Relaxed structures: P41212 Ti5Si4(101) on Fm-3m Ir(110)

1 cell of Ti5Si4(101) on 9 of Ir(110), with [010] along [1-11]; the film is strained by +1.6% and −0.6% in the plane and −0.2% along its normal. The learned potential PET-MAD placed the film on the substrate, for up to three pairs of terminations. DFT then relaxed up to 6 Å on each side of the interface, with the rest of the substrate held and the rest of the film rigid, and the same atoms of each slab alone.

The strained slab of P41212 Ti5Si4(101) alone (32 Si and 40 Ti atoms), relaxed in r2SCAN+rVV10:
72
Lattice="-5.4201 3.8326 0 -8.1302 -11.4978 0 0 0 25.6" pbc="T T F"
Si -4.272 1.327 7.011
Si -7.989 -9.44 7.601
Ti -4.853 -1.03 7.687
Ti -6.633 1.541 7.792
Si -8.872 -4.933 8.081
Ti -2.016 0.777 8.152
Ti -12.396 -7.904 8.309
Ti -7.078 -2.963 8.483
Ti -9.169 -7.424 8.707
Ti -6.572 -5.756 8.673
Ti -11.347 -4.785 8.854
Ti -4.066 -3.973 9.148
Si -9.592 -2.867 9.076
Si -6.858 -0.539 9.214
Si -3.068 -1.373 9.362
Ti -4.663 0.888 9.654
Si -0.752 -0.857 9.837
Si -10.736 -9.051 9.977
Ti -8.221 -9.893 10.213
Si -11.079 -6.7 10.4
Si -7.415 -7.424 10.519
Si -6.338 -3.989 10.555
Ti -5.142 -1.679 10.733
Ti -8.726 -5.09 10.814
Ti -8.03 -2.047 11.055
Ti -5.361 -6.172 11.318
Ti -2.455 0.317 11.311
Ti -7.227 1.004 11.35
Si -4.215 -3.817 11.74
Ti -9.478 -7.96 11.921
Ti -4.529 3.039 11.882
Si -4.727 0.445 12.262
Ti -11.68 -5.253 12.45
Si -8.679 -10.219 12.723
Si -7.391 -6.601 12.775
Si -9.362 -3.63 12.845
Si -6.384 -1.229 12.911
Ti -6.669 -3.881 13.183
Si -1.57 -0.856 13.336
Ti -3.949 -1.887 13.736
Ti -8.785 -1.23 13.673
Si -10.918 -7.569 13.88
Ti -2.933 1.328 14.246
Ti -9.119 -5.704 14.283
Ti -6.099 0.906 14.318
Ti -8.439 -8.418 14.538
Ti -13.232 -7.469 14.823
Ti -5.817 -6.744 14.791
Si -11.502 -5.535 15.106
Si -8.607 -3.366 15.125
Si -5.062 -3.943 15.212
Ti -6.549 -1.768 15.403
Si -2.745 -3.51 15.612
Si -4.44 -0.305 15.799
Ti -1.96 -1.062 15.949
Si -9.441 -10.093 16.289
Si -4.774 2.062 16.305
Si -8.134 -6.612 16.416
Ti -10.594 -7.76 16.487
Ti -6.934 -4.346 16.757
Ti -9.164 -1.697 16.891
Ti -9.894 -4.771 17.05
Ti -7.325 -8.889 17.251
Ti -4.361 -2.313 17.282
Si -5.988 -6.617 17.504
Ti -6.454 0.344 17.456
Ti -3.231 0.681 17.853
Si -6.857 -2.132 17.985
Ti -0.147 -0.066 18.082
Si -9.533 -9.209 18.48
Si -11.306 -6.601 18.54
Si -2.238 -1.514 18.533

The interface (81 Ir, 32 Si and 40 Ti atoms), relaxed in r2SCAN+rVV10:
153
Lattice="-5.4201 3.8326 0 -8.1302 -11.4978 0 0 0 38.4" pbc="T T F"
Ir -13.546 -7.667 7.618
Ir -10.835 -7.667 7.618
Ir -8.125 -7.667 7.618
Ir -10.835 -3.834 7.618
Ir -8.125 -3.834 7.618
Ir -5.415 -3.834 7.618
Ir -8.125 -0.001 7.618
Ir -5.415 -0.001 7.618
Ir -2.705 -0.001 7.618
Ir -9.481 -9.582 8.817
Ir -12.191 -5.75 8.817
Ir -9.481 -5.75 8.817
Ir -6.771 -5.75 8.817
Ir -9.481 -1.917 8.817
Ir -6.771 -1.917 8.817
Ir -4.061 -1.917 8.817
Ir -6.771 1.916 8.817
Ir -4.061 1.916 8.817
Ir -10.838 -7.666 10.216
Ir -8.129 -7.666 10.216
Ir -10.839 -3.833 10.216
Ir -8.129 -3.833 10.216
Ir -5.418 -3.833 10.216
Ir -8.129 0 10.216
Ir -5.418 0 10.216
Ir -2.708 0 10.216
Ir -5.418 3.832 10.216
Ir -9.485 -9.582 11.595
Ir -6.775 -9.582 11.595
Ir -9.485 -5.75 11.595
Ir -6.775 -5.75 11.595
Ir -4.065 -5.749 11.595
Ir -6.775 -1.917 11.595
Ir -4.065 -1.917 11.595
Ir -1.355 -1.917 11.595
Ir -4.065 1.916 11.595
Ir -10.84 -7.665 12.916
Ir -8.13 -7.665 12.916
Ir -5.42 -7.665 12.916
Ir -8.13 -3.833 12.916
Ir -5.42 -3.833 12.916
Ir -2.71 -3.833 12.916
Ir -5.42 0 12.916
Ir -2.71 0 12.916
Ir 0 0 12.916
Ir -9.477 -9.571 14.24
Ir -6.784 -1.929 14.24
Ir -4.07 -1.91 14.224
Ir -1.349 -1.908 14.247
Ir -6.769 -9.568 14.315
Ir -6.781 -5.757 14.301
Ir -4.079 -5.756 14.296
Ir -9.489 -5.741 14.299
Ir -4.063 1.924 14.261
Ir -13.535 -7.666 15.643
Ir -5.435 -3.828 15.636
Ir -8.136 -0.019 15.627
Ir -5.427 0.006 15.635
Ir -2.705 0.023 15.616
Ir -10.83 -7.649 15.681
Ir -8.119 -7.638 15.692
Ir -10.823 -3.838 15.724
Ir -8.145 -3.839 15.677
Ir -9.458 -9.559 16.92
Ir -6.8 -1.895 16.902
Ir -4.039 -1.945 16.87
Ir -1.385 -1.949 16.936
Ir -6.766 -5.758 17.031
Ir -4.079 -5.732 16.984
Ir -4.092 1.913 16.971
Ir -6.777 -9.56 17.053
Ir -9.457 -5.739 17.084
Ir -2.728 -0.019 18.299
Ir -5.45 3.696 18.344
Ir -10.876 -7.725 18.426
Ir -5.453 -3.711 18.36
Ir -8.096 -7.694 18.537
Ir -5.544 0.193 18.48
Ir -5.374 -7.422 18.604
Ir -8.189 -0.099 18.649
Ir -8.125 -4.189 18.889
Si -4.307 -1.599 19.195
Si -9.377 -9.821 19.264
Si -6.957 -2.042 19.256
Si -10.256 -5.708 19.553
Ti -1.67 -1.837 19.763
Ti -3.913 1.68 19.821
Si -5.993 -5.335 19.965
Ti -12.512 -6.989 20.447
Ti -9.412 -7.95 20.756
Ti -4.111 -3.371 20.762
Ti -9.044 -2.319 20.75
Ti -6.358 -7.683 20.941
Ti -8.299 -5.06 21.165
Ti -6.431 -0.451 21.258
Si -6.624 -3.121 21.52
Si -3.8 -0.833 21.477
Si -5.515 2.339 21.712
Ti -1.706 0.7 21.772
Si -11.346 -8.731 22.144
Si -7.826 -9.27 22.342
Ti -10.692 -6.213 22.425
Si -9.902 -3.793 22.747
Si -8.14 -6.94 22.778
Si -3.326 -4.29 22.824
Ti -5.784 -5.311 22.872
Ti -2.164 -1.951 22.969
Ti -5.02 -2.304 23.316
Ti -13.053 -7.563 23.592
Ti -7.825 -2.595 23.619
Ti -4.255 0.759 23.569
Si -6.638 -0.242 23.964
Ti -9.708 -8.693 24.168
Ti -6.495 -8.204 24.213
Si -1.775 0.206 24.478
Ti -8.718 -5.432 24.716
Si -11.114 -6.639 24.967
Si -9.852 -3.03 25.036
Si -6.374 -3.862 25.094
Si -3.396 -1.462 25.159
Ti -3.671 -4.12 25.428
Si -3.999 2.749 25.586
Ti -5.797 -1.455 25.921
Ti -6.376 1.709 25.978
Si -7.937 -7.802 26.137
Ti -8.056 -10.401 26.512
Ti -6.11 -5.939 26.558
Ti -3.128 0.666 26.55
Ti -10.891 -4.815 26.815
Ti -10.268 -7.661 27.116
Ti -8.25 -3.143 27.064
Si -8.505 -5.758 27.322
Si -5.605 -3.581 27.349
Si -7.496 -0.344 27.46
Ti -3.561 -2.002 27.647
Si -5.181 0.088 27.869
Si -1.454 -0.555 28.03
Ti -4.39 2.55 28.203
Si -9.893 -9.707 28.473
Ti -7.753 -7.913 28.733
Si -11.892 -6.416 28.66
Si -5.219 -6.896 28.782
Ti -3.952 -4.591 28.992
Ti -6.202 -1.934 29.133
Ti -6.887 -4.944 29.183
Ti -9.699 -5.401 29.415
Ti -6.806 1.288 29.535
Ti -3.44 0.113 29.695
Si -8.457 -3.065 29.802
Ti -8.376 -11.063 30.048
Ti -10.713 -8.119 30.175
Si -3.886 -2.369 30.222
Si -4.667 2.103 30.816

The strained slab of P41212 Ti5Si4(101) alone (32 Si and 40 Ti atoms), relaxed in r2SCAN+rVV10:
72
Lattice="-5.4201 3.8326 0 -8.1302 -11.4978 0 0 0 25.6" pbc="T T F"
Si -9.435 -10.374 7.013
Si -4.609 -0.953 7.092
Si -7.763 -0.122 7.09
Ti -2.026 -1.318 7.51
Si -10.432 -5.815 7.569
Ti -3.709 1.314 7.7
Ti -12.605 -7.041 8.115
Si -5.943 -5.158 8.081
Ti -9.416 -8.115 8.278
Ti -4.246 -3.128 8.381
Ti -8.993 -2.081 8.536
Ti -6.212 -7.639 8.674
Ti -8.408 -4.979 8.843
Si -6.671 -3.13 9.149
Ti -6.395 -0.432 9.083
Si -3.816 -0.726 9.292
Si -5.559 2.297 9.26
Ti -1.687 0.69 9.626
Si -11.345 -8.719 9.776
Si -7.772 -9.247 9.965
Ti -10.678 -6.247 10.186
Si -8.12 -6.903 10.372
Si -3.373 -4.162 10.503
Si -9.887 -3.76 10.481
Ti -2.129 -1.862 10.748
Ti -5.776 -5.271 10.798
Ti -5.066 -2.236 11.047
Ti -13.043 -7.563 11.261
Ti -7.839 -2.515 11.312
Ti -4.264 0.822 11.335
Si -6.683 -0.18 11.71
Ti -9.718 -8.646 11.836
Ti -6.524 -8.157 11.905
Si -1.756 0.266 12.243
Ti -8.739 -5.432 12.405
Si -11.138 -6.589 12.69
Si -6.398 -3.812 12.817
Si -9.876 -2.98 12.759
Si -3.42 -1.412 12.882
Ti -3.696 -4.069 13.151
Si -4.023 2.799 13.309
Ti -5.821 -1.405 13.644
Ti -6.4 1.759 13.701
Si -7.961 -7.752 13.86
Ti -8.081 -10.351 14.236
Ti -6.135 -5.889 14.281
Ti -3.152 0.716 14.273
Ti -10.915 -4.765 14.538
Ti -10.292 -7.611 14.839
Ti -8.274 -3.093 14.787
Si -8.53 -5.708 15.045
Si -5.63 -3.531 15.072
Si -7.521 -0.294 15.183
Ti -3.586 -1.952 15.37
Si -5.205 0.138 15.592
Si -1.478 -0.505 15.753
Ti -4.415 2.6 15.926
Si -9.917 -9.657 16.196
Si -11.916 -6.366 16.383
Ti -7.777 -7.863 16.456
Si -5.243 -6.846 16.506
Ti -3.976 -4.541 16.715
Ti -6.911 -4.894 16.906
Ti -6.226 -1.884 16.856
Ti -9.723 -5.351 17.138
Ti -6.831 1.338 17.258
Ti -3.465 0.163 17.418
Si -8.482 -3.015 17.526
Ti -8.401 -11.013 17.771
Ti -10.737 -8.069 17.898
Si -3.911 -2.319 17.945
Si -4.691 2.153 18.539

The interface (81 Ir, 32 Si and 40 Ti atoms), relaxed in r2SCAN+rVV10:
153
Lattice="-5.4201 3.8326 0 -8.1302 -11.4978 0 0 0 36" pbc="T T F"
Ir -13.546 -7.667 6.506
Ir -10.835 -7.667 6.506
Ir -8.125 -7.667 6.506
Ir -10.835 -3.834 6.506
Ir -8.125 -3.834 6.506
Ir -5.415 -3.834 6.506
Ir -8.125 -0.001 6.506
Ir -5.415 -0.001 6.506
Ir -2.705 -0.001 6.506
Ir -9.481 -9.582 7.705
Ir -12.191 -5.75 7.705
Ir -9.481 -5.75 7.705
Ir -6.771 -5.75 7.705
Ir -9.481 -1.917 7.705
Ir -6.771 -1.917 7.705
Ir -4.061 -1.917 7.705
Ir -6.771 1.916 7.705
Ir -4.061 1.916 7.705
Ir -10.838 -7.666 9.103
Ir -8.129 -7.666 9.103
Ir -10.839 -3.833 9.103
Ir -8.129 -3.833 9.103
Ir -5.418 -3.833 9.103
Ir -8.129 0 9.103
Ir -5.418 0 9.103
Ir -2.708 0 9.103
Ir -5.418 3.832 9.103
Ir -9.485 -9.582 10.483
Ir -6.775 -9.582 10.483
Ir -9.485 -5.75 10.483
Ir -6.775 -5.75 10.483
Ir -4.065 -5.749 10.483
Ir -6.775 -1.917 10.483
Ir -4.065 -1.917 10.483
Ir -1.355 -1.917 10.483
Ir -4.065 1.916 10.483
Ir -10.84 -7.665 11.803
Ir -8.13 -7.665 11.803
Ir -5.42 -7.665 11.803
Ir -8.13 -3.833 11.803
Ir -5.42 -3.833 11.803
Ir -2.71 -3.833 11.803
Ir -5.42 0 11.803
Ir -2.71 0 11.803
Ir 0 0 11.803
Ir -6.789 -9.59 13.128
Ir -9.488 -5.756 13.124
Ir -6.775 -5.74 13.135
Ir -4.059 -5.74 13.117
Ir -9.492 -9.6 13.198
Ir -6.765 -1.902 13.183
Ir -4.053 -1.892 13.193
Ir -6.77 1.916 13.16
Ir -4.067 1.901 13.178
Ir -8.148 -7.683 14.545
Ir -5.438 -7.649 14.491
Ir -8.121 -3.815 14.49
Ir -5.401 -3.804 14.542
Ir -10.838 -7.715 14.557
Ir -2.695 -3.807 14.563
Ir -5.4 -0.005 14.576
Ir -2.697 0.003 14.618
Ir -5.414 3.814 14.557
Ir -12.15 -5.798 15.776
Ir -9.523 -5.747 15.76
Ir -6.811 -5.72 15.793
Ir -4.061 -5.725 15.777
Ir -9.489 -9.587 15.945
Ir -6.777 -1.9 15.918
Ir -4.04 -1.915 15.944
Ir -6.749 1.902 15.885
Ir -4.031 1.914 15.977
Ir -5.494 -7.667 17.178
Ir -8.186 -3.945 17.166
Ir -8.263 -7.309 17.339
Ir -5.473 -3.921 17.26
Ir -5.378 0.058 17.339
Ir -8.096 -11.432 17.398
Ir -8.118 0.003 17.428
Ir -10.82 -7.792 17.529
Ir -2.659 -0.059 17.549
Si -7.324 -9.209 18.018
Si -9.414 -2.144 18.108
Si -6.458 2.021 18.343
Si -5.095 -1.96 18.501
Ti -9.923 -5.589 18.595
Ti -6.643 -5.922 18.675
Ti -3.679 1.711 18.943
Ti -7.236 -3.174 19.323
Ti -12.171 -7.059 19.573
Ti -4.091 -4.107 19.593
Si -1.257 0.678 19.726
Ti -3.037 -1.23 19.838
Ti -6.472 -0.033 19.752
Ti -9.237 -8.07 19.943
Si -6.583 -8.421 20.231
Si -8.307 -5.304 20.532
Ti -9.92 -3.095 20.587
Si -6.011 -4.863 20.982
Ti -5.361 -2.328 21.205
Si -7.924 -1.561 21.17
Si -4.553 0.124 21.437
Si -2.788 -3.03 21.547
Si -11.55 -8.137 21.584
Ti -10.4 -5.78 21.722
Ti -5.933 2.421 21.66
Ti -7.823 -9.981 22.004
Ti -2.393 1.179 22.122
Ti -7.053 -6.883 22.34
Ti -7.728 -3.689 22.383
Si -9.43 -7.933 22.657
Ti -4.351 -4.822 22.967
Ti -6.543 -0.477 22.967
Si -9.991 -3.591 23.238
Ti -3.365 -1.567 23.494
Si -5.762 -2.763 23.707
Si -1.022 0.014 23.833
Si -4.5 0.846 23.776
Si -11.594 -5.251 23.899
Ti -11.869 -7.906 24.158
Si -6.779 -4.873 24.325
Ti -8.574 -9.082 24.651
Ti -9.157 -5.907 24.72
Si -7.988 -0.098 24.897
Ti -8.164 -2.694 25.229
Ti -5.896 -6.945 25.3
Ti -6.184 1.776 25.284
Ti -5.52 -0.939 25.539
Ti -4.895 -3.817 25.842
Ti -2.888 0.723 25.788
Si -8.376 -11.205 26.08
Si -3.146 -1.902 26.101
Si -10.277 -7.969 26.182
Ti -11.764 -5.79 26.383
Si -7.966 -7.536 26.591
Si -9.668 -4.334 26.784
Ti -7.189 -5.087 26.933
Si -4.572 -5.802 27.303
Si -6.559 -2.599 27.254
Ti -7.714 -0.258 27.54
Si -5.244 0.842 27.456
Ti -12.139 -8.383 27.723
Ti -8.981 -9.555 27.857
Ti -1.502 -1.051 27.926
Ti -4.41 -1.468 28.172
Ti -9.61 -6.355 28.254
Ti -6.261 -7.527 28.436
Si -3.089 0.817 28.526
Ti -8.454 -3.355 28.833
Si -12.103 -6.174 28.96
Ti -5.506 -4.14 29.016
Si -7.511 -5.579 29.524
Si -6.569 -1.807 29.48

The strained slab of P41212 Ti5Si4(101) alone (32 Si and 40 Ti atoms), relaxed in r2SCAN+rVV10:
72
Lattice="-5.4201 3.8326 0 -8.1302 -11.4978 0 0 0 25.6" pbc="T T F"
Si -9.434 -2.606 7.02
Si -7.307 -8.579 7.08
Ti -10.176 -4.946 7.566
Si -5.031 -1.926 7.583
Ti -6.418 -6.308 7.73
Ti -7.192 -3.173 8.139
Si -5.935 2.539 8.082
Ti -4.004 -4.207 8.315
Ti -12.38 -6.905 8.425
Ti -6.228 0.064 8.716
Ti -3.639 1.689 8.651
Ti -2.986 -1.137 8.866
Ti -9.139 -8.078 9.069
Si -1.251 0.741 9.134
Si -6.574 -8.346 9.316
Si -8.293 -5.339 9.262
Ti -9.842 -3.1 9.644
Si -5.942 -4.854 9.798
Si -7.791 -1.552 9.983
Ti -5.278 -2.392 10.207
Si -2.714 -3.042 10.415
Si -11.508 -7.99 10.481
Si -4.479 0.063 10.525
Ti -10.299 -5.682 10.724
Ti -5.777 2.396 10.819
Ti -7.79 -9.889 11.053
Ti -7.003 -6.806 11.35
Ti -7.646 -3.705 11.276
Ti -2.437 1.325 11.323
Si -9.404 -7.835 11.691
Ti -4.316 -4.799 11.865
Ti -6.539 -0.476 11.927
Si -9.91 -3.553 12.252
Ti -3.327 -1.592 12.452
Si -5.737 -2.739 12.705
Si -0.997 0.038 12.832
Si -4.475 0.869 12.774
Si -11.569 -5.227 12.897
Ti -11.844 -7.882 13.156
Si -6.754 -4.85 13.323
Ti -8.549 -9.059 13.649
Ti -9.132 -5.884 13.718
Si -7.963 -0.075 13.896
Ti -8.139 -2.67 14.228
Ti -5.871 -6.922 14.299
Ti -6.159 1.8 14.282
Ti -5.495 -0.915 14.538
Ti -4.87 -3.793 14.841
Ti -2.864 0.747 14.786
Si -8.351 -11.181 15.079
Si -3.121 -1.878 15.099
Si -10.252 -7.946 15.18
Ti -11.739 -5.767 15.381
Si -7.941 -7.512 15.59
Si -9.643 -4.31 15.782
Ti -7.164 -5.063 15.931
Si -4.547 -5.778 16.301
Si -6.534 -2.576 16.252
Ti -7.689 -0.235 16.538
Si -5.219 0.866 16.454
Ti -12.115 -8.359 16.721
Ti -8.957 -9.531 16.855
Ti -1.477 -1.027 16.924
Ti -4.385 -1.444 17.17
Ti -9.585 -6.331 17.252
Ti -6.236 -7.503 17.435
Si -3.064 0.841 17.524
Ti -8.43 -3.331 17.831
Si -12.078 -6.15 17.958
Ti -5.481 -4.117 18.014
Si -7.486 -5.555 18.522
Si -6.544 -1.784 18.479
